Relaxed crystal structures

BaRuP (P4/nmm), relaxed in optB86b-vdW:
{"group": "P4/nmm", "origin": 2, "cell": {"a": 4.051, "c": 9.658}, "sites": [["Ba", "2c", 0.25, 0.25, 0.2913], ["Ru", "2a", 0.75, 0.25, 0], ["P", "2c", 0.25, 0.25, 0.8784]]}

BaRu2P2 (I4/mmm), relaxed in optB86b-vdW:
{"group": "I4/mmm", "cell": {"a": 4.04, "c": 12.003}, "sites": [["Ba", "2a", 0, 0, 0], ["Ru", "4d", 0, 0.5, 0.25], ["P", "4e", 0, 0, 0.3456]]}

BaIr2P2 (I4/mmm), relaxed in optB86b-vdW:
{"group": "I4/mmm", "cell": {"a": 3.964, "c": 12.559}, "sites": [["Ba", "2a", 0, 0, 0], ["Ir", "4d", 0, 0.5, 0.25], ["P", "4e", 0, 0, 0.3536]]}

BaOs2P2 (I4/mmm), relaxed in optB86b-vdW:
{"group": "I4/mmm", "cell": {"a": 4.059, "c": 12.05}, "sites": [["Ba", "2a", 0, 0, 0], ["Os", "4d", 0, 0.5, 0.25], ["P", "4e", 0, 0, 0.3469]]}

Ba2P (R-3m), relaxed in optB86b-vdW:
{"group": "R-3m", "cell": {"a": 4.579, "c": 23.74}, "sites": [["Ba", "6c", 0, 0, 0.261], ["P", "3a", 0, 0, 0]]}

Ba2LaP2 (P-3m1), relaxed in optB86b-vdW:
{"group": "P-3m1", "cell": {"a": 4.401, "c": 11.452}, "sites": [["La", "1a", 0, 0, 0], ["P", "2d", "1/3", "2/3", 0.1475], ["Ba", "2d", "2/3", "1/3", 0.3016]]}

Ba4P2I (R-3m), relaxed in optB86b-vdW:
{"group": "R-3m", "cell": {"a": 4.647, "c": 48.603}, "sites": [["I", "3a", 0, 0, 0], ["Ba", "6c", 0, 0, 0.3845], ["P", "6c", 0, 0, 0.2476], ["Ba", "6c", 0, 0, 0.1205]]}

Na2Ba2P (P-3m1), relaxed in optB86b-vdW:
{"group": "P-3m1", "cell": {"a": 4.511, "c": 12.959}, "sites": [["P", "1a", 0, 0, 0], ["Ba", "2d", "1/3", "2/3", 0.1342], ["Na", "2d", "2/3", "1/3", 0.4007]]}

BaCu2P2 (I4/mmm), relaxed in rev-vdW-DF2:
{"group": "I4/mmm", "cell": {"a": 4.299, "c": 9.7}, "sites": [["Ba", "2a", 0, 0, 0], ["Cu", "4d", 0, 0.5, 0.25], ["P", "4e", 0, 0, 0.3745]]}

BaRh2P2 (I4/mmm), relaxed in optB86b-vdW:
{"group": "I4/mmm", "cell": {"a": 3.94, "c": 12.575}, "sites": [["Ba", "2a", 0, 0, 0], ["Rh", "4d", 0, 0.5, 0.25], ["P", "4e", 0, 0, 0.3528]]}
